Relaxed crystal structures

ZnMnTi2O6 (R3), relaxed in r2SCAN+U:
{"group": "R3", "cell": {"a": 5.147, "c": 13.76}, "sites": [["Ti", "3a", 0, 0, 0], ["Ti", "3a", 0, 0, 0.4997], ["Mn", "3a", 0, 0, 0.278], ["Zn", "3a", 0, 0, 0.7795], ["O", "9b", 0.0425, 0.3413, 0.0635], ["O", "9b", 0.6556, 0.9428, 0.563]]}

ZnMnTi2O6 (R32), relaxed in r2SCAN+U:
{"group": "R32", "cell": {"a": 5.19, "c": 13.419}, "sites": [["Mn", "3a", 0, 0, 0], ["Zn", "3b", 0, 0, 0.5], ["Ti", "6c", 0, 0, 0.2507], ["O", "9d", 0.3913, 0, 0], ["O", "9e", 0.625, 0, 0.5]]}

BiMnO3 (Cc), relaxed in r2SCAN+U:
{"group": "Ia", "cell": {"a": 5.655, "b": 5.567, "c": 7.893, "beta": 90.42}, "sites": [["Bi", "4a", 0.565, 0.2495, 0], ["Mn", "4a", 0.0008, 0.2499, 0.2809], ["O", "4a", 0.9655, 0.3152, 0.0336], ["O", "4a", 0.2699, 0.4879, 0.3291], ["O", "4a", 0.1919, 0.9611, 0.2638]]}

Bi2MnTiO6 (R3), relaxed in r2SCAN+U:
{"group": "R3", "cell": {"a": 5.677, "c": 14.164}, "sites": [["Bi", "3a", 0, 0, 0], ["Bi", "3a", 0, 0, 0.504], ["Mn", "3a", 0, 0, 0.2248], ["Ti", "3a", 0, 0, 0.7201], ["O", "9b", 0.0985, 0.3733, 0.2851], ["O", "9b", 0.3315, 0.2339, 0.1136]]}

Bi2MnHfO6 (R3), relaxed in r2SCAN+U:
{"group": "R3", "cell": {"a": 5.804, "c": 14.507}, "sites": [["Bi", "3a", 0, 0, 0], ["Bi", "3a", 0, 0, 0.5004], ["Mn", "3a", 0, 0, 0.22], ["Hf", "3a", 0, 0, 0.7142], ["O", "9b", 0.0937, 0.373, 0.2774], ["O", "9b", 0.3159, 0.2388, 0.1086]]}

BiMnO3 (R3), relaxed in r2SCAN+U:
{"group": "R3", "cell": {"a": 5.578, "c": 13.839}, "sites": [["Bi", "3a", 0, 0, 0], ["Bi", "3a", 0, 0, 0.4984], ["Mn", "3a", 0, 0, 0.2202], ["Mn", "3a", 0, 0, 0.7153], ["O", "9b", 0.1137, 0.3607, 0.2905], ["O", "9b", 0.3245, 0.2264, 0.12]]}

Bi2CdMnO6 (R3), relaxed in r2SCAN+U:
{"group": "R3", "cell": {"a": 5.711, "c": 14.029}, "sites": [["Bi", "3a", 0, 0, 0], ["Bi", "3a", 0, 0, 0.495], ["Cd", "3a", 0, 0, 0.2262], ["Mn", "3a", 0, 0, 0.7094], ["O", "9b", 0.1007, 0.3901, 0.2872], ["O", "9b", 0.3418, 0.2517, 0.1108]]}

Bi2MnTiO6 (P1), relaxed in r2SCAN+U:
{"group": "P1", "cell": {"a": 5.441, "b": 5.477, "c": 5.986, "alpha": 64.47, "beta": 66.99, "gamma": 91.44}, "sites": [["Bi", "1a", 0.564, 0, 0], ["Bi", "1a", 0.0464, 0.432, 0.0104], ["Mn", "1a", 0.7196, 0.703, 0.5625], ["Ti", "1a", 0.2005, 0.1484, 0.6075], ["O", "1a", 0.8827, 0.9761, 0.1599], ["O", "1a", 0.3453, 0.3085, 0.2363], ["O", "1a", 0.8831, 0.8743, 0.7387], ["O", "1a", 0.38, 0.8685, 0.7215], ["O", "1a", 0.9006, 0.3693, 0.7059], ["O", "1a", 0.3826, 0.3632, 0.7184]]}

Bi2MnTiO6 (Pm), relaxed in r2SCAN+U:
{"group": "Pm", "cell": {"a": 3.864, "b": 7.492, "c": 5.044, "beta": 86.53}, "sites": [["Bi", "2c", 0.43, 0.2316, 0], ["Mn", "1a", 0.0078, 0, 0.5641], ["Ti", "1b", 0.9998, 0.5, 0.5952], ["O", "1a", 0.0956, 0, 0.1715], ["O", "1b", 0.0435, 0.5, 0.2486], ["O", "1a", 0.5071, 0, 0.7316], ["O", "1b", 0.5027, 0.5, 0.702], ["O", "2c", 0.0091, 0.2618, 0.7423]]}

Bi2MnTiO6 (P1), relaxed in r2SCAN+U:
{"group": "P1", "cell": {"a": 7.685, "b": 7.663, "c": 6.167, "alpha": 91.3, "beta": 126.6, "gamma": 90.12}, "sites": [["Bi", "1a", 0.21, 0.26, 0], ["Bi", "1a", 0.6914, 0.241, 0.0055], ["Bi", "1a", 0.176, 0.7694, 0.0246], ["Bi", "1a", 0.7103, 0.7952, 0.0227], ["Mn", "1a", 0.2475, -0.0136, 0.5815], ["Mn", "1a", 0.7643, 0.0004, 0.5825], ["Ti", "1a", 0.2719, 0.5048, 0.6009], ["Ti", "1a", 0.7619, 0.4832, 0.5989], ["O", "1a", 0.5794, 0.9978, 0.7246], ["O", "1a", 0.1065, 0.0003, 0.7838], ["O", "1a", 0.5628, 0.477, 0.691], ["O", "1a", 0.0814, 0.4821, 0.7256], ["O", "1a", 0.3367, 0.2567, 0.748], ["O", "1a", 0.8542, 0.2579, 0.7596], ["O", "1a", 0.3391, 0.7316, 0.7405], ["O", "1a", 0.8355, 0.7268, 0.7138], ["O", "1a", 0.0385, 0.9375, 0.1809], ["O", "1a", 0.6323, 0.0081, 0.1905], ["O", "1a", 0.1054, 0.5107, 0.2473], ["O", "1a", 0.604, 0.4539, 0.2474]]}

Bi2MnTiO6 (Pc), relaxed in r2SCAN+U:
{"group": "Pn", "cell": {"a": 5.462, "b": 5.641, "c": 8.59, "beta": 88.76}, "sites": [["Bi", "2a", 0.01, 0.6883, 0], ["Bi", "2a", 0.5174, 0.1983, 0.0074], ["Mn", "2a", 0.0138, 0.2499, 0.2727], ["Ti", "2a", 0.5225, 0.7537, 0.2888], ["O", "2a", 0.9208, 0.2982, 0.0422], ["O", "2a", 0.5896, 0.7747, 0.0774], ["O", "2a", 0.7216, 0.017, 0.3523], ["O", "2a", 0.3491, 0.4337, 0.289], ["O", "2a", 0.8014, 0.542, 0.3601], ["O", "2a", 0.2191, 0.9232, 0.3006]]}

Bi2MnTiO6 (R3), relaxed in r2SCAN:
{"group": "R3", "cell": {"a": 5.664, "c": 14.117}, "sites": [["Bi", "3a", 0, 0, 0], ["Bi", "3a", 0, 0, 0.5044], ["Mn", "3a", 0, 0, 0.2253], ["Ti", "3a", 0, 0, 0.7214], ["O", "9b", 0.0991, 0.3711, 0.2856], ["O", "9b", 0.3309, 0.2322, 0.1146]]}

Bi2MnTiO6 (P21), relaxed in r2SCAN:
{"group": "P2_1", "cell": {"a": 7.652, "b": 9.866, "c": 7.642, "beta": 90.11}, "sites": [["Bi", "2a", 0.2273, -0.0048, 0.2023], ["Bi", "2a", 0.7365, -0.0147, 0.2387], ["Bi", "2a", 0.752, -0.0087, 0.7201], ["Bi", "2a", 0.1977, 0, 0.7377], ["Mn", "2a", 0.0122, 0.2735, 0.0019], ["Mn", "2a", -0.0006, 0.2794, 0.5144], ["Ti", "2a", 0.5218, 0.2889, 0.5078], ["Ti", "2a", 0.4992, 0.2834, 0.0168], ["O", "2a", 0.0585, 0.0757, 0.9837], ["O", "2a", 0.9872, 0.0842, 0.575], ["O", "2a", 0.5422, 0.1123, 0.5227], ["O", "2a", 0.4842, 0.107, 0.0158], ["O", "2a", 0.0108, 0.3747, 0.7582], ["O", "2a", 1.0082, 0.3482, 0.2551], ["O", "2a", 0.494, 0.3304, 0.2593], ["O", "2a", 0.4965, 0.3527, 0.7568], ["O", "2a", 0.2684, 0.3605, -0.0013], ["O", "2a", 0.741, 0.3407, 0.9947], ["O", "2a", 0.7452, 0.3595, 0.5107], ["O", "2a", 0.2686, 0.3612, 0.5111]]}

Bi2MnTiO6 (P21), relaxed in r2SCAN+U:
{"group": "P2_1", "cell": {"a": 5.69, "b": 8.577, "c": 5.483, "beta": 90.16}, "sites": [["Bi", "2a", 0.4295, 0, 0.0007], ["Bi", "2a", 0.9488, 0.0041, 0.5114], ["Mn", "2a", 0.0118, 0.2807, -0.0018], ["Ti", "2a", 0.4995, 0.2796, 0.5122], ["O", "2a", 0.0381, 0.0445, 0.9016], ["O", "2a", 0.5351, 0.0726, 0.5714], ["O", "2a", 0.7698, 0.3603, 0.7017], ["O", "2a", 0.1976, 0.2946, 0.3351], ["O", "2a", 0.3084, 0.3494, 0.7849], ["O", "2a", 0.6666, 0.2984, 0.2087]]}
